Relaxed crystal structures

TaWSe4 (Pmma), relaxed in r2SCAN+rVV10:
{"group": "Pmma", "cell": {"a": 12.983, "b": 3.38, "c": 5.858}, "sites": [["Ta", "2e", 0.25, 0, 0.3249], ["W", "2f", 0.25, 0.5, 0.8409], ["Se", "4i", 0.1247, 0, 0.6702], ["Se", "4j", 0.1199, 0.5, 0.1645]]}

TaW4S (P4/nmm), relaxed in r2SCAN+rVV10:
{"group": "P4/nmm", "origin": 2, "cell": {"a": 3.203, "c": 18.941}, "sites": [["S", "2c", 0.25, 0.25, 0.0696], ["Ta", "2c", 0.25, 0.25, 0.8748], ["W", "2c", 0.25, 0.25, 0.2135], ["W", "2c", 0.25, 0.25, 0.7073], ["W", "2c", 0.25, 0.25, 0.3765], ["W", "2c", 0.25, 0.25, 0.542]]}

Ta3Re2S (P4/nmm), relaxed in r2SCAN+rVV10:
{"group": "P4/nmm", "origin": 2, "cell": {"a": 3.216, "c": 18.758}, "sites": [["S", "2c", 0.25, 0.25, 0.0621], ["Ta", "2c", 0.25, 0.25, 0.8845], ["Ta", "2c", 0.25, 0.25, 0.2103], ["Re", "2c", 0.25, 0.25, 0.7086], ["Ta", "2c", 0.25, 0.25, 0.3762], ["Re", "2c", 0.25, 0.25, 0.5419]]}

Ta11W3Pd2Se2 (P4mm), relaxed in r2SCAN+rVV10:
{"group": "P4mm", "cell": {"a": 3.286, "c": 29.04}, "sites": [["Se", "1a", 0, 0, 0.0483], ["Ta", "1b", 0.5, 0.5, 0.0919], ["Ta", "1a", 0, 0, 0.1485], ["Ta", "1b", 0.5, 0.5, 0.2044], ["W", "1a", 0, 0, 0.2583], ["Ta", "1b", 0.5, 0.5, 0.3131], ["W", "1a", 0, 0, 0.3673], ["Ta", "1b", 0.5, 0.5, 0.4213], ["W", "1a", 0, 0, 0.4768], ["Ta", "1b", 0.5, 0.5, 0.5294], ["Ta", "1a", 0, 0, 0.5878], ["Pd", "1b", 0.5, 0.5, 0.6352], ["Pd", "1a", 0, 0, 0.6899], ["Ta", "1b", 0.5, 0.5, 0.7379], ["Ta", "1a", 0, 0, 0.7959], ["Ta", "1b", 0.5, 0.5, 0.8504], ["Ta", "1a", 0, 0, 0.9075], ["Se", "1b", 0.5, 0.5, 0.9506]]}

Ta11W3Pt2Se2 (P4mm), relaxed in r2SCAN+rVV10:
{"group": "P4mm", "cell": {"a": 3.298, "c": 28.962}, "sites": [["Se", "1a", 0, 0, 0.0483], ["Ta", "1b", 0.5, 0.5, 0.0918], ["Ta", "1a", 0, 0, 0.1484], ["Ta", "1b", 0.5, 0.5, 0.2043], ["W", "1a", 0, 0, 0.2582], ["Ta", "1b", 0.5, 0.5, 0.3131], ["W", "1a", 0, 0, 0.3672], ["Ta", "1b", 0.5, 0.5, 0.4213], ["W", "1a", 0, 0, 0.4767], ["Ta", "1b", 0.5, 0.5, 0.5289], ["Ta", "1a", 0, 0, 0.5886], ["Pt", "1b", 0.5, 0.5, 0.6336], ["Pt", "1a", 0, 0, 0.6912], ["Ta", "1b", 0.5, 0.5, 0.737], ["Ta", "1a", 0, 0, 0.7961], ["Ta", "1b", 0.5, 0.5, 0.8501], ["Ta", "1a", 0, 0, 0.9072], ["Se", "1b", 0.5, 0.5, 0.9503]]}

Ta9W4Os3Se2 (P4mm), relaxed in r2SCAN+rVV10:
{"group": "P4mm", "cell": {"a": 3.216, "c": 29.744}, "sites": [["Se", "1a", 0, 0, 0.0493], ["Ta", "1b", 0.5, 0.5, 0.0958], ["Ta", "1a", 0, 0, 0.1552], ["W", "1b", 0.5, 0.5, 0.2073], ["Ta", "1a", 0, 0, 0.2612], ["Os", "1b", 0.5, 0.5, 0.3144], ["Ta", "1a", 0, 0, 0.3687], ["W", "1b", 0.5, 0.5, 0.4216], ["Ta", "1a", 0, 0, 0.4737], ["Os", "1b", 0.5, 0.5, 0.529], ["Ta", "1a", 0, 0, 0.5802], ["Os", "1b", 0.5, 0.5, 0.6329], ["Ta", "1a", 0, 0, 0.6868], ["W", "1b", 0.5, 0.5, 0.7405], ["W", "1a", 0, 0, 0.7922], ["Ta", "1b", 0.5, 0.5, 0.8462], ["Ta", "1a", 0, 0, 0.9027], ["Se", "1b", 0.5, 0.5, 0.9483]]}

Ta11W3Pt2S2 (P4mm), relaxed in r2SCAN+rVV10:
{"group": "P4mm", "cell": {"a": 3.274, "c": 28.326}, "sites": [["S", "1a", 0, 0, 0.0422], ["Ta", "1b", 0.5, 0.5, 0.0777], ["Ta", "1a", 0, 0, 0.1383], ["Ta", "1b", 0.5, 0.5, 0.1958], ["W", "1a", 0, 0, 0.2515], ["Ta", "1b", 0.5, 0.5, 0.3079], ["W", "1a", 0, 0, 0.3637], ["Ta", "1b", 0.5, 0.5, 0.4194], ["W", "1a", 0, 0, 0.4763], ["Ta", "1b", 0.5, 0.5, 0.5302], ["Ta", "1a", 0, 0, 0.5914], ["Pt", "1b", 0.5, 0.5, 0.638], ["Pt", "1a", 0, 0, 0.6978], ["Ta", "1b", 0.5, 0.5, 0.7452], ["Ta", "1a", 0, 0, 0.8058], ["Ta", "1b", 0.5, 0.5, 0.8619], ["Ta", "1a", 0, 0, 0.9227], ["S", "1b", 0.5, 0.5, 0.9581]]}
